Relaxed structures from a DFT study of P on Si's site at the perfect screw dislocation in SiC (F-43m)

They can include metastable forms and reference structures, such as a clean host or a free molecule. Learned potentials proposed many of the starting structures, and made any amorphous part.

Carriers that the clean core traps (288 C and 288 Si atoms, charge +2), relaxed in r2SCAN:
576
Lattice="16.3671 -15.1168 1.5399 15.8743 15.1168 -1.5401 0 0 12.3218" pbc="T T T"
Si 23.155 7.874 -0.756
C 10.639 7.191 -0.57
C 21.36 7.277 -0.599
Si 10.64 5.305 -0.518
Si 12.42 7.832 -0.465
Si 19.551 10.427 -0.465
C 14.233 4.708 -0.379
C 19.575 4.77 -0.44
Si 16.003 5.362 -0.376
C 15.999 7.246 -0.411
Si 17.775 7.898 -0.443
C 12.417 9.719 -0.438
C 17.77 9.782 -0.402
Si 14.193 10.368 -0.368
Si 14.256 2.823 -0.268
C 14.172 12.254 -0.26
Si 15.938 12.912 -0.228
Si 17.855 0.344 -0.027
Si 26.049 0.27 0.011
Si 31.336 0.307 0.007
C 15.877 14.797 -0.036
C 10.925 -0.394 0.053
Si 4.424 0.367 0.066
C 19.775 -2.801 0.328
Si 10.878 -2.281 0.299
C 4.374 2.247 0.298
Si 27.706 2.798 0.32
Si 21.546 -2.161 0.4
C 25.918 2.143 0.414
C 9.13 -2.992 0.523
Si 6.147 2.865 0.506
Si 9.097 -4.818 0.598
C 6.142 4.752 0.586
C 23.405 -5.349 0.678
Si 24.07 5.348 0.679
C 24.066 7.228 0.729
C 7.286 -5.365 0.836
Si 7.937 5.332 0.82
C 7.943 7.223 0.777
Si 25.204 -4.779 0.93
C 22.263 4.777 0.904
Si 9.742 7.809 0.936
C 25.203 -2.891 1.023
Si 22.228 2.931 0.967
Si 20.459 7.913 0.98
C 20.46 9.798 1.03
Si 5.424 -2.137 1.141
C 8.273 -0.464 1.122
C 9.804 2.142 1.078
C 11.551 4.682 1.068
Si 13.326 5.327 1.134
Si 18.673 5.396 1.109
C 13.32 7.214 1.094
C 18.677 7.276 1.081
Si 15.097 7.863 1.129
Si 11.526 10.33 1.096
C 3.652 -2.8 1.197
Si 26.977 -2.265 1.227
C 20.48 2.266 1.217
Si 11.572 2.794 1.181
C 16.905 4.74 1.175
C 15.09 9.749 1.164
Si 16.865 10.401 1.165
C 15.161 2.195 1.313
Si 16.916 2.857 1.286
C 16.839 12.285 1.278
C 26.927 -0.375 1.508
Si 1.754 0.339 1.543
Si 9.948 0.265 1.465
Si 15.221 0.31 1.523
Si 20.477 0.393 1.477
C 13.475 -0.351 1.566
C 5.32 -0.258 1.574
C 18.765 -0.288 1.56
Si 28.696 0.281 1.56
C 15.407 -12.923 1.743
Si 17.178 -12.268 1.769
C 17.087 -2.831 1.779
Si 13.519 -2.237 1.754
Si 18.847 -2.18 1.801
C 28.612 2.166 1.805
Si 3.476 2.873 1.84
C 17.154 -10.38 1.877
Si 13.583 -9.788 1.912
Si 18.931 -9.737 1.942
Si 15.349 -7.256 1.92
C 15.338 -5.369 1.886
Si 17.111 -4.722 1.888
C 11.757 -2.889 1.855
C 11.798 -10.434 1.974
C 13.569 -7.903 1.953
C 18.926 -7.846 1.97
C 20.708 -5.317 2.025
Si 11.766 -4.773 1.958
Si 8.183 -2.25 2.009
Si 9.988 -7.284 2.115
Si 20.709 -7.214 2.07
C 9.987 -5.409 2.119
C 22.511 -2.789 2.066
Si 6.999 0.442 2.106
C 7.053 2.305 2.099
Si 25.019 2.803 2.062
C 24.98 4.686 2.149
Si 22.501 -4.711 2.155
Si 23.158 7.881 2.323
Si 6.378 -4.694 2.44
C 23.188 2.248 2.41
C 8.858 4.692 2.433
C 26.117 -5.435 2.479
C 6.387 -2.796 2.536
Si 8.858 2.8 2.498
Si 21.355 5.402 2.483
C 10.641 7.19 2.518
C 21.364 7.276 2.483
Si 24.322 -2.292 2.569
C 19.578 4.77 2.64
Si 10.645 5.306 2.566
Si 12.421 7.829 2.619
Si 17.772 7.896 2.639
C 12.419 9.715 2.648
Si 19.548 10.422 2.616
C 27.891 -2.899 2.744
Si 23.086 0.449 2.72
Si 19.572 2.898 2.75
C 14.227 4.705 2.702
Si 15.999 5.36 2.705
C 15.995 7.244 2.67
C 17.767 9.779 2.679
Si 14.194 10.366 2.716
Si 2.731 -2.175 2.802
Si 29.655 -2.24 2.843
C 12.478 2.16 2.786
C 17.825 2.23 2.849
Si 14.247 2.818 2.814
C 14.175 12.253 2.827
Si 15.94 12.912 2.857
C 29.619 -0.352 3.041
C 10.732 -0.377 3.138
C 2.633 -0.293 3.051
C 16.135 -0.32 3.094
C 21.442 -0.263 3.073
Si 12.532 0.279 3.053
Si 17.871 0.347 3.058
Si 26.119 0.27 3.136
Si 31.365 0.308 3.081
Si 4.368 0.359 3.138
C 15.884 14.798 3.054
C 18.076 -12.892 3.287
Si 14.514 -12.296 3.319
C 14.423 -2.865 3.31
Si 16.182 -2.208 3.284
C 14.481 -10.409 3.428
Si 16.259 -9.761 3.427
Si 14.44 -4.751 3.418
C 19.774 -2.802 3.406
Si 10.835 -2.252 3.379
C 4.372 2.249 3.378
Si 27.719 2.803 3.406
C 19.828 -10.359 3.489
C 16.247 -7.873 3.461
Si 12.674 -7.283 3.51
Si 18.026 -7.23 3.494
C 12.668 -5.4 3.484
C 18.017 -5.338 3.455
Si 19.795 -4.704 3.52
Si 21.546 -2.177 3.482
C 24.439 -0.479 3.471
C 25.936 2.145 3.501
Si 10.903 -9.803 3.56
Si 21.608 -9.732 3.631
C 10.89 -7.927 3.611
C 21.607 -7.848 3.642
C 9.047 -2.821 3.599
Si 6.136 2.92 3.596
Si 9.067 -4.742 3.676
C 6.138 4.781 3.674
Si 23.401 -7.259 3.802
C 23.408 -5.368 3.755
Si 24.071 5.345 3.755
C 24.064 7.225 3.805
C 7.281 -5.348 3.917
Si 7.94 5.338 3.902
C 7.944 7.226 3.859
Si 25.226 -4.842 3.988
C 22.271 4.746 3.975
Si 9.741 7.812 4.027
C 25.259 -3.005 4.057
Si 22.238 2.887 4.054
Si 20.455 7.908 4.059
C 20.453 9.789 4.111
Si 5.424 -2.158 4.22
C 9.784 2.115 4.181
C 11.544 4.673 4.154
Si 13.323 5.323 4.218
Si 18.671 5.394 4.188
C 13.318 7.211 4.178
C 18.674 7.272 4.161
Si 15.096 7.862 4.212
C 15.089 9.748 4.248
Si 11.524 10.327 4.184
Si 16.865 10.401 4.247
C 3.65 -2.81 4.277
Si 27.016 -2.294 4.294
C 20.486 2.256 4.294
Si 11.562 2.78 4.271
C 16.903 4.739 4.254
C 15.159 2.195 4.388
Si 16.914 2.857 4.364
C 16.841 12.287 4.361
C 13.474 -0.354 4.612
C 27.061 -0.397 4.551
C 5.26 -0.292 4.632
C 18.793 -0.29 4.646
Si 1.761 0.34 4.637
Si 15.218 0.308 4.583
Si 28.764 0.276 4.629
Si 6.98 0.416 4.624
Si 20.517 0.392 4.556
Si 9.9 0.24 4.724
C 15.416 -12.922 4.823
Si 17.183 -12.267 4.849
Si 13.514 -2.24 4.822
C 11.752 -2.896 4.912
C 17.091 -2.83 4.862
Si 18.855 -2.184 4.885
C 28.626 2.161 4.884
Si 3.477 2.874 4.925
C 17.156 -10.38 4.958
Si 13.586 -9.786 4.995
Si 18.932 -9.739 5.022
C 13.57 -7.901 5.036
Si 15.35 -7.255 5.002
C 15.339 -5.367 4.969
Si 11.764 -4.777 5.026
Si 17.113 -4.722 4.97
C 11.803 -10.431 5.059
C 18.924 -7.851 5.05
Si 20.706 -7.225 5.148
C 20.7 -5.333 5.102
C 22.49 -2.832 5.127
C 24.416 -0.508 5.138
Si 24.998 2.81 5.146
Si 9.986 -7.287 5.177
C 9.983 -5.41 5.168
Si 22.489 -4.734 5.228
C 7.043 2.239 5.158
C 24.974 4.691 5.229
Si 8.175 -2.301 5.267
Si 23.154 7.871 5.403
Si 6.368 -4.709 5.528
Si 24.309 -2.349 5.476
C 23.17 2.241 5.54
C 8.848 4.689 5.513
C 26.113 -5.431 5.573
C 6.368 -2.824 5.638
C 8.264 -0.473 5.609
Si 8.838 2.795 5.577
Si 21.352 5.395 5.559
C 10.637 7.192 5.603
C 21.361 7.267 5.556
C 19.575 4.763 5.716
Si 10.64 5.305 5.65
Si 12.42 7.83 5.703
Si 17.774 7.897 5.719
C 12.416 9.716 5.734
Si 19.55 10.427 5.696
C 27.887 -2.905 5.835
Si 19.567 2.89 5.83
C 14.232 4.708 5.783
Si 16.002 5.362 5.785
C 15.998 7.246 5.751
C 17.769 9.781 5.761
Si 14.191 10.365 5.799
Si 2.735 -2.169 5.885
Si 29.651 -2.243 5.931
Si 23.083 0.447 5.888
C 12.497 2.163 5.868
C 17.818 2.226 5.924
Si 14.255 2.824 5.893
C 14.17 12.251 5.912
Si 15.936 12.91 5.941
Si 26.069 0.237 6.042
C 29.622 -0.356 6.136
C 2.662 -0.286 6.142
Si 12.615 0.279 6.129
Si 17.86 0.343 6.134
C 15.877 14.796 6.138
C 10.924 -0.394 6.213
C 16.116 -0.32 6.167
C 21.444 -0.283 6.208
Si 31.363 0.307 6.172
Si 4.425 0.368 6.23
C 18.078 -12.891 6.37
Si 14.521 -12.294 6.4
C 14.413 -2.861 6.389
Si 16.175 -2.208 6.362
C 14.484 -10.409 6.509
Si 16.261 -9.761 6.507
C 16.248 -7.874 6.542
C 18.017 -5.34 6.536
Si 14.435 -4.749 6.498
C 19.78 -2.807 6.486
Si 10.877 -2.281 6.46
C 4.375 2.248 6.46
Si 27.702 2.783 6.477
C 19.828 -10.357 6.572
Si 10.897 -9.799 6.64
Si 12.669 -7.279 6.591
Si 18.026 -7.231 6.574
C 12.659 -5.394 6.565
Si 19.795 -4.708 6.6
Si 21.559 -2.195 6.566
C 25.904 2.111 6.56
Si 21.607 -9.725 6.722
C 10.882 -7.914 6.691
C 21.607 -7.842 6.727
C 9.129 -2.992 6.684
Si 6.148 2.867 6.668
C 6.143 4.755 6.748
C 23.4 -5.357 6.834
Si 9.096 -4.818 6.759
Si 24.065 5.349 6.839
Si 23.401 -7.251 6.884
C 7.941 7.231 6.94
C 24.064 7.228 6.889
C 7.285 -5.367 6.996
Si 7.937 5.338 6.982
Si 25.199 -4.781 7.057
C 25.193 -2.888 7.1
Si 22.224 2.921 7.132
C 22.26 4.77 7.058
Si 9.732 7.834 7.101
Si 20.46 7.91 7.137
C 9.804 2.143 7.24
C 11.551 4.684 7.233
C 18.677 7.273 7.24
C 20.461 9.796 7.188
Si 5.424 -2.137 7.303
C 8.272 -0.464 7.283
Si 11.572 2.795 7.344
C 16.905 4.738 7.334
Si 13.327 5.328 7.298
Si 18.673 5.393 7.267
C 13.321 7.214 7.259
Si 15.097 7.863 7.293
C 15.089 9.748 7.329
Si 11.513 10.345 7.26
Si 16.864 10.399 7.328
C 3.651 -2.8 7.359
Si 26.976 -2.268 7.361
C 20.474 2.256 7.371
Si 16.915 2.855 7.445
C 16.837 12.284 7.443
C 15.159 2.194 7.471
C 26.934 -0.385 7.584
Si 9.947 0.265 7.627
Si 20.471 0.385 7.644
C 13.473 -0.352 7.724
C 5.32 -0.258 7.737
C 18.76 -0.294 7.715
Si 1.753 0.339 7.712
Si 15.218 0.308 7.68
Si 28.696 0.274 7.686
C 15.416 -12.922 7.906
Si 17.183 -12.266 7.931
C 17.088 -2.834 7.939
Si 13.518 -2.238 7.914
C 17.156 -10.38 8.039
C 15.337 -5.371 8.047
Si 17.111 -4.724 8.05
C 11.756 -2.89 8.016
Si 18.85 -2.184 7.961
C 28.606 2.158 7.961
Si 3.477 2.874 8.003
C 11.793 -10.444 8.134
Si 13.581 -9.793 8.073
Si 18.932 -9.737 8.103
C 13.567 -7.907 8.114
C 18.924 -7.849 8.132
Si 15.347 -7.259 8.081
Si 11.765 -4.773 8.119
Si 20.706 -7.218 8.231
C 20.7 -5.326 8.185
C 22.487 -2.815 8.214
Si 8.182 -2.25 8.17
Si 24.984 2.803 8.227
Si 9.986 -7.285 8.276
C 9.986 -5.41 8.279
Si 22.488 -4.719 8.313
Si 6.999 0.443 8.268
C 7.054 2.307 8.261
C 24.972 4.687 8.306
Si 23.157 7.882 8.484
C 26.094 -5.391 8.643
Si 6.378 -4.695 8.6
Si 24.285 -2.282 8.6
C 23.145 2.3 8.618
C 8.858 4.697 8.594
Si 21.352 5.406 8.643
C 21.363 7.278 8.64
C 6.388 -2.796 8.697
Si 8.858 2.803 8.659
Si 10.643 5.315 8.727
C 10.636 7.208 8.678
C 24.409 -0.467 8.772
C 19.576 4.768 8.798
C 15.998 7.243 8.831
Si 12.419 7.838 8.78
Si 17.774 7.894 8.799
C 12.411 9.726 8.809
C 17.769 9.777 8.84
Si 19.549 10.421 8.776
C 27.859 -2.885 8.908
Si 23.004 0.501 8.855
C 12.48 2.159 8.947
Si 19.567 2.895 8.91
C 14.229 4.703 8.863
Si 16.001 5.358 8.866
Si 14.188 10.37 8.877
Si 2.729 -2.175 8.966
Si 29.631 -2.238 9.008
C 17.82 2.227 9.006
Si 14.248 2.816 8.975
C 14.162 12.257 8.988
Si 15.93 12.912 9.019
C 29.574 -0.352 9.206
C 2.631 -0.294 9.217
C 16.125 -0.322 9.249
C 21.399 -0.262 9.247
Si 12.532 0.278 9.213
Si 17.859 0.343 9.214
Si 26.045 0.266 9.186
Si 31.339 0.306 9.248
C 15.865 14.797 9.217
C 10.733 -0.377 9.299
Si 4.367 0.359 9.301
Si 16.18 -2.21 9.443
C 18.077 -12.891 9.451
Si 14.509 -12.299 9.478
C 14.421 -2.867 9.47
Si 10.835 -2.252 9.54
C 4.372 2.249 9.541
C 14.478 -10.413 9.589
Si 16.257 -9.762 9.587
C 16.245 -7.874 9.623
C 12.666 -5.402 9.644
C 18.016 -5.339 9.617
Si 14.439 -4.753 9.579
C 19.775 -2.801 9.568
Si 21.551 -2.168 9.64
C 25.906 2.135 9.648
Si 27.696 2.793 9.56
C 19.829 -10.357 9.651
Si 10.896 -9.808 9.719
Si 12.671 -7.286 9.671
Si 18.025 -7.23 9.655
Si 19.794 -4.702 9.682
Si 21.609 -9.728 9.793
C 10.888 -7.929 9.771
C 21.608 -7.842 9.804
Si 9.067 -4.742 9.837
C 9.047 -2.821 9.76
Si 6.137 2.922 9.758
C 6.139 4.784 9.835
C 23.399 -5.35 9.918
Si 24.064 5.348 9.92
Si 23.4 -7.245 9.965
C 7.943 7.236 10.019
C 24.064 7.228 9.967
C 7.281 -5.348 10.077
C 22.258 4.776 10.147
Si 7.941 5.344 10.063
Si 25.194 -4.766 10.154
C 25.187 -2.881 10.22
Si 22.223 2.924 10.216
Si 9.734 7.836 10.183
Si 20.456 7.91 10.221
C 9.785 2.116 10.342
C 11.545 4.674 10.31
Si 18.672 5.393 10.349
C 13.319 7.212 10.335
C 18.676 7.272 10.321
C 20.455 9.79 10.272
Si 11.514 10.348 10.341
C 3.652 -2.811 10.437
Si 5.426 -2.159 10.381
Si 11.563 2.78 10.43
C 16.905 4.738 10.415
Si 13.324 5.324 10.376
Si 15.097 7.862 10.37
C 15.09 9.749 10.405
Si 16.866 10.401 10.406
Si 26.963 -2.257 10.455
C 15.16 2.193 10.55
C 20.473 2.265 10.455
Si 16.915 2.855 10.525
C 16.841 12.287 10.518
C 26.918 -0.373 10.709
Si 15.217 0.307 10.743
Si 20.475 0.393 10.717
C 13.473 -0.355 10.773
C 5.262 -0.293 10.793
C 18.759 -0.289 10.796
Si 1.75 0.339 10.799
Si 28.681 0.279 10.785
Si 6.981 0.416 10.785
Si 9.902 0.24 10.885
C 15.407 -12.924 10.984
Si 17.178 -12.269 11.01
C 17.087 -2.831 11.022
Si 13.514 -2.241 10.982
Si 18.848 -2.179 11.042
C 28.605 2.163 11.043
C 17.154 -10.382 11.118
C 15.337 -5.369 11.13
Si 17.111 -4.722 11.132
C 11.752 -2.896 11.073
Si 3.475 2.873 11.085
C 11.794 -10.438 11.217
Si 13.58 -9.791 11.154
Si 18.932 -9.737 11.183
C 13.568 -7.905 11.196
C 18.925 -7.848 11.212
Si 15.347 -7.257 11.163
Si 11.764 -4.777 11.187
Si 9.986 -7.286 11.338
Si 20.707 -7.218 11.311
C 9.983 -5.41 11.328
C 20.702 -5.323 11.266
C 22.49 -2.8 11.301
C 7.043 2.239 11.318
Si 24.991 2.802 11.309
Si 22.489 -4.71 11.395
Si 8.176 -2.301 11.427
C 24.973 4.689 11.389
C 26.097 -5.39 11.73
Si 6.369 -4.708 11.689
Si 24.287 -2.279 11.747
C 23.154 2.28 11.691
Si 8.838 2.795 11.737
C 8.849 4.689 11.672
Si 21.351 5.409 11.724
C 6.37 -2.823 11.799
C 8.266 -0.472 11.77
C 27.862 -2.881 11.993
Si 2.735 -2.17 12.043
C 12.498 2.162 12.028
Si 19.567 2.897 11.992
Si 29.632 -2.236 12.09
Si 23.007 0.507 12.087
C 17.819 2.229 12.089
C 24.398 -0.485 12.155
C 2.661 -0.287 12.299
C 16.112 -0.32 12.332
C 21.377 -0.26 12.318
C 29.572 -0.349 12.293
Si 12.617 0.279 12.291
C 18.073 -12.892 12.531
Si 16.174 -2.208 12.523
Si 14.507 -12.298 12.558
C 14.412 -2.861 12.55
C 14.48 -10.412 12.669
C 19.828 -10.357 12.733
Si 16.258 -9.762 12.667
C 16.247 -7.874 12.703
Si 18.026 -7.23 12.735
C 12.659 -5.394 12.725
C 18.018 -5.338 12.697
Si 14.435 -4.749 12.659
Si 10.895 -9.799 12.8
Si 12.669 -7.279 12.752
Si 19.796 -4.7 12.762
Si 21.607 -9.724 12.883
C 10.882 -7.913 12.851
C 21.608 -7.839 12.888
Si 23.402 -7.246 13.047
